Relaxed structures: Mo(110) on Al2O3(100) (β-gallia structure)

The metal film is strained to fit the substrate, and the learned potential PET-MAD placed it. DFT then relaxed the substrate's upper half and the film's two nearest planes, with the rest of the film rigid.

The substrate's slab alone (32 Al and 48 O atoms), relaxed in r2SCAN+rVV10:
80
Lattice="5.8096 5.6114 0 -5.8096 5.6114 0 0 0 29.6177" pbc="T T F"
O 0 0.238 5.529
O 0 2.686 5.5
O -2.905 5.85 5.529
O 0 5.85 5.529
O 2.905 5.85 5.529
O -2.905 8.297 5.5
O 0 8.297 5.5
O 2.905 8.297 5.5
Al -1.452 1.467 5.748
Al 1.452 1.467 5.748
Al -1.452 7.078 5.748
Al 1.453 7.078 5.748
Al -2.905 4.261 6.349
Al 0 4.261 6.349
Al 2.905 4.261 6.349
Al 0 9.873 6.349
O -4.357 4.24 7.364
O -1.453 4.24 7.364
O 1.452 4.24 7.364
O 4.357 4.24 7.364
O -1.453 1.496 7.562
O 1.452 1.496 7.562
O -1.453 7.108 7.562
O 1.452 7.108 7.562
Al 0 1.459 8.522
Al -2.905 7.07 8.522
Al 0 7.07 8.522
Al 2.905 7.07 8.522
Al -4.357 4.338 9.262
Al -1.452 4.338 9.262
Al 1.452 4.338 9.262
Al 4.357 4.338 9.262
O -2.905 5.516 9.298
O 0 5.516 9.298
O 2.905 5.516 9.298
O 0 11.127 9.298
O -2.905 2.982 9.437
O 0 2.982 9.437
O 2.905 2.982 9.437
O 0 8.594 9.437
O -1.453 4.164 11.191
O 1.452 4.164 11.191
O -1.453 9.776 11.191
O 1.452 9.776 11.191
O -1.453 1.654 11.305
O 1.452 1.654 11.305
O -1.453 7.266 11.305
O 1.452 7.266 11.305
Al -2.905 2.824 11.384
Al -0.001 2.824 11.384
Al 2.904 2.824 11.384
Al -0.001 8.435 11.384
Al -4.357 5.706 12.082
Al -1.452 5.706 12.082
Al 1.453 5.706 12.082
Al 4.358 5.706 12.082
O 0 0.058 13.048
O -2.904 5.669 13.048
O 0 5.669 13.048
O 2.905 5.669 13.048
O -2.905 2.916 13.268
O 0 2.916 13.268
O 2.904 2.916 13.268
O -0.001 8.527 13.268
Al -1.453 2.897 14.28
Al 1.452 2.897 14.28
Al -1.453 8.509 14.28
Al 1.452 8.509 14.28
Al 0 0.082 14.865
Al -2.905 5.693 14.865
Al 0 5.693 14.865
Al 2.905 5.693 14.865
O -4.357 4.475 15.118
O -1.453 4.475 15.118
O 1.452 4.475 15.118
O 4.357 4.475 15.118
O -4.357 6.919 15.093
O -1.453 6.919 15.093
O 1.452 6.919 15.093
O 4.357 6.919 15.093

The strained film alone (36 Mo atoms), relaxed in r2SCAN+rVV10:
36
Lattice="5.8096 5.6114 0 -5.8096 5.6114 0 0 0 29.6177" pbc="T T F"
Mo 1.828 1.783 17.519
Mo -0.109 3.653 17.519
Mo 3.119 4.277 17.519
Mo -2.046 5.524 17.519
Mo 1.182 6.147 17.519
Mo 4.41 6.771 17.519
Mo -0.755 8.018 17.519
Mo 2.473 8.641 17.519
Mo 0.537 10.512 17.519
Mo 0.208 1.475 19.621
Mo -1.729 3.345 19.621
Mo 1.499 3.969 19.621
Mo 4.726 4.592 19.621
Mo -3.666 5.216 19.621
Mo -0.438 5.839 19.621
Mo 2.79 6.463 19.621
Mo -2.375 7.71 19.621
Mo 0.853 8.333 19.621
Mo 1.819 1.788 21.835
Mo -0.117 3.658 21.835
Mo 3.11 4.282 21.835
Mo -2.054 5.529 21.835
Mo 1.174 6.152 21.835
Mo 4.401 6.776 21.835
Mo -0.763 8.023 21.835
Mo 2.465 8.646 21.835
Mo 0.528 10.517 21.835
Mo 0.205 1.476 24.058
Mo -1.731 3.346 24.058
Mo 1.496 3.97 24.058
Mo 4.724 4.593 24.058
Mo -3.668 5.217 24.058
Mo -0.44 5.84 24.058
Mo 2.787 6.464 24.058
Mo -2.377 7.711 24.058
Mo 0.851 8.334 24.058
